Relaxed surfaces of La2PdCu5 (Cmcm)

Miller indices refer to the conventional cell with roughly a = 4.2 Å, b = 15.9 Å, c = 9.0 Å. A slab's termination, or an adsorbate's site, needn't be the most stable one. Unless it was free, the lattice is the bulk crystal's, which may come from another functional.

A (010) slab with H added as an adsorbate (Cu40HLa16Pd8), relaxed in RPBE with the first 32 atoms held:
65
Lattice="8.5547 0 0 0 9.1069 0 0 0 31.0875" pbc="T T F"
Cu 0 6.83 6.78
Cu 4.277 6.83 6.78
Cu 2.139 5.595 7.486
Cu 6.416 5.595 7.486
Cu 2.139 8.066 7.486
Cu 6.416 8.066 7.486
Cu 0 0.07 7.781
Cu 4.277 0.07 7.781
Cu 0 4.483 7.781
Cu 4.277 4.483 7.781
La 2.139 2.277 8.214
La 6.416 2.277 8.214
La 0 6.83 9.646
La 4.277 6.83 9.646
Cu 0 1.045 10.094
Cu 4.277 1.045 10.094
Cu 0 3.508 10.094
Cu 4.277 3.508 10.094
Cu 2.139 4.678 10.407
Cu 6.416 4.678 10.407
Cu 2.139 8.982 10.407
Cu 6.416 8.982 10.407
Cu 2.139 2.277 11.297
Cu 6.416 2.277 11.297
Pd 2.139 6.83 11.991
Pd 6.416 6.83 11.991
La 0 0 12.969
La 4.277 0 12.969
La 0 4.553 12.969
La 4.277 4.553 12.969
Pd 2.139 2.277 13.947
Pd 6.416 2.277 13.947
Cu 2.142 6.824 14.647
Cu 6.413 6.824 14.647
Cu 2.142 0.114 15.51
Cu 6.412 0.114 15.51
Cu 2.131 4.43 15.529
Cu 6.423 4.43 15.529
Cu 0 5.624 15.846
Cu 4.277 5.59 15.856
Cu 0 8.083 15.887
Cu 4.277 8.054 15.864
La 0 2.274 16.242
La 4.277 2.275 16.244
La 2.143 6.815 17.782
La 6.412 6.815 17.782
Cu 2.106 0.999 18.061
Cu 6.449 0.999 18.061
Cu 2.143 3.494 18.09
Cu 6.412 3.494 18.09
Cu 0 4.672 18.439
Cu 4.277 4.667 18.523
Cu 4.277 8.976 18.463
Cu 0 8.87 18.612
Cu 0 2.243 19.285
Cu 4.277 2.258 19.299
Pd 4.277 6.833 20.115
Pd 0 6.787 20.271
La 2.148 0.21 20.86
La 6.407 0.21 20.86
La 2.067 4.302 20.89
La 6.488 4.302 20.89
H 0 5.686 21.645
Pd 0 2.174 21.891
Pd 4.277 2.224 21.888

A (010) slab with H added as an adsorbate (Cu40HLa16Pd8), relaxed in RPBE with the first 32 atoms held:
65
Lattice="8.5547 0 0 0 9.1069 0 0 0 31.0875" pbc="T T F"
Cu 0 6.83 6.78
Cu 4.277 6.83 6.78
Cu 2.139 5.595 7.486
Cu 6.416 5.595 7.486
Cu 2.139 8.066 7.486
Cu 6.416 8.066 7.486
Cu 0 0.07 7.781
Cu 4.277 0.07 7.781
Cu 0 4.483 7.781
Cu 4.277 4.483 7.781
La 2.139 2.277 8.214
La 6.416 2.277 8.214
La 0 6.83 9.646
La 4.277 6.83 9.646
Cu 0 1.045 10.094
Cu 4.277 1.045 10.094
Cu 0 3.508 10.094
Cu 4.277 3.508 10.094
Cu 2.139 4.678 10.407
Cu 6.416 4.678 10.407
Cu 2.139 8.982 10.407
Cu 6.416 8.982 10.407
Cu 2.139 2.277 11.297
Cu 6.416 2.277 11.297
Pd 2.139 6.83 11.991
Pd 6.416 6.83 11.991
La 0 0 12.969
La 4.277 0 12.969
La 0 4.553 12.969
La 4.277 4.553 12.969
Pd 2.139 2.277 13.947
Pd 6.416 2.277 13.947
Cu 2.144 6.83 14.645
Cu 6.411 6.83 14.645
Cu 2.136 0.121 15.522
Cu 6.418 0.121 15.522
Cu 2.136 4.433 15.522
Cu 6.418 4.433 15.522
Cu 0 5.6 15.862
Cu 4.277 5.595 15.855
Cu 0 8.06 15.862
Cu 4.277 8.065 15.855
La 0 2.277 16.243
La 4.277 2.277 16.256
La 2.154 6.83 17.767
La 6.401 6.83 17.767
Cu 2.124 1.028 18.094
Cu 6.43 1.028 18.094
Cu 2.124 3.526 18.094
Cu 6.43 3.526 18.094
Cu 0 4.742 18.531
Cu 4.277 4.673 18.525
Cu 0 8.919 18.531
Cu 4.277 8.988 18.525
Cu 0 2.277 19.296
Cu 4.277 2.277 19.308
Pd 4.277 6.83 20.136
Pd 0 6.83 20.307
La 2.098 0.19 20.898
La 6.457 0.19 20.898
La 2.098 4.363 20.898
La 6.457 4.363 20.898
Pd 0 2.277 21.888
Pd 4.277 2.277 21.877
H 0 6.83 21.987

A (150) slab with H added as an adsorbate (Cu40HLa16Pd8), relaxed in RPBE with the first 32 atoms held:
65
Lattice="9.1069 0 0 0 13.3971 0 0 0 24.883" pbc="T T F"
Cu 4.647 9.954 6.825
Cu 9.013 9.954 6.825
Cu 5.586 1.688 7.09
Cu 8.074 1.688 7.09
Pd 2.277 4.848 7.083
La 6.83 12.202 7.233
La 2.277 1.482 7.374
Cu 6.83 4.081 7.525
Cu 2.277 9.736 7.539
Cu 1.055 11.969 7.527
Cu 3.498 11.969 7.527
La 0.009 6.975 7.638
La 4.544 6.975 7.638
Pd 6.83 9.097 7.854
Cu 0.147 3.631 8.034
Cu 4.406 3.631 8.034
Cu 4.678 0.088 9.006
Cu 8.983 0.088 9.006
Pd 2.277 7.988 9.443
Cu 5.595 5.089 9.635
Cu 8.065 5.089 9.635
La 6.83 2.179 9.765
Cu 2.277 12.966 9.81
La 4.596 10.3 9.941
La 9.064 10.3 9.941
La 2.277 4.846 9.973
Cu 6.83 7.6 10.021
Cu 1.042 1.977 10.095
Cu 3.511 1.977 10.095
Pd 6.83 12.501 10.319
Cu 0.127 6.996 10.726
Cu 4.426 6.996 10.726
Cu 4.693 3.475 11.677
Cu 8.968 3.475 11.677
Pd 2.277 11.403 12.07
Cu 2.277 2.882 12.343
Cu 5.601 8.524 12.284
Cu 8.06 8.524 12.284
La 6.83 5.635 12.416
La 0.028 0.218 12.461
La 4.525 0.218 12.461
Cu 6.83 10.94 12.569
Cu 1.027 5.424 12.679
Cu 3.526 5.424 12.679
La 2.277 8.297 12.659
Pd 6.83 2.539 12.978
Cu 0.125 10.397 13.394
Cu 4.429 10.397 13.394
Cu 4.684 6.893 14.294
Cu 8.976 6.893 14.294
Pd 2.277 1.349 14.491
La 0.165 3.616 14.832
La 4.388 3.616 14.832
Cu 6.83 0.771 14.86
Cu 2.277 6.155 14.905
Cu 5.609 11.931 14.86
Cu 8.051 11.931 14.86
La 6.83 9.008 15.016
La 2.277 11.677 15.142
Pd 6.83 5.7 15.277
Cu 1.045 8.771 15.328
Cu 3.508 8.771 15.328
Cu 0.089 0.562 15.556
Cu 4.464 0.562 15.556
H 2.277 4.639 15.715

A (150) slab with H added as an adsorbate (Cu40HLa16Pd8), relaxed in RPBE with the first 32 atoms held:
65
Lattice="9.1069 0 0 0 13.3971 0 0 0 24.883" pbc="T T F"
Cu 4.647 9.954 6.825
Cu 9.013 9.954 6.825
Cu 5.586 1.688 7.09
Cu 8.074 1.688 7.09
Pd 2.277 4.848 7.083
La 6.83 12.202 7.233
La 2.277 1.482 7.374
Cu 6.83 4.081 7.525
Cu 2.277 9.736 7.539
Cu 1.055 11.969 7.527
Cu 3.498 11.969 7.527
La 0.009 6.975 7.638
La 4.544 6.975 7.638
Pd 6.83 9.097 7.854
Cu 0.147 3.631 8.034
Cu 4.406 3.631 8.034
Cu 4.678 0.088 9.006
Cu 8.983 0.088 9.006
Pd 2.277 7.988 9.443
Cu 5.595 5.089 9.635
Cu 8.065 5.089 9.635
La 6.83 2.179 9.765
Cu 2.277 12.966 9.81
La 4.596 10.3 9.941
La 9.064 10.3 9.941
La 2.277 4.846 9.973
Cu 6.83 7.6 10.021
Cu 1.042 1.977 10.095
Cu 3.511 1.977 10.095
Pd 6.83 12.501 10.319
Cu 0.127 6.996 10.726
Cu 4.426 6.996 10.726
Cu 4.676 3.508 11.656
Cu 8.984 3.508 11.656
Pd 2.277 11.386 12.049
Cu 5.6 8.532 12.272
Cu 8.061 8.532 12.272
La 0.058 0.19 12.441
La 4.496 0.19 12.441
Cu 2.277 2.896 12.373
La 6.83 5.661 12.406
La 2.277 8.308 12.603
Cu 6.83 10.941 12.564
Cu 1.043 5.391 12.783
Cu 3.51 5.391 12.783
Pd 6.83 2.481 12.884
Cu 0.134 10.4 13.372
Cu 4.42 10.4 13.372
Cu 4.726 6.901 14.322
Cu 8.934 6.901 14.322
Pd 2.277 1.366 14.527
Cu 6.83 0.72 14.787
La 4.648 3.503 14.785
La 9.012 3.503 14.785
Cu 2.277 6.442 14.856
Cu 5.604 11.91 14.85
Cu 8.056 11.91 14.85
La 6.83 9.033 15.021
La 2.277 11.692 15.138
Pd 6.83 5.649 15.339
Cu 1.032 8.814 15.297
Cu 3.521 8.814 15.297
Cu 0.085 0.534 15.559
Cu 4.469 0.534 15.559
H 6.83 4.055 16.08
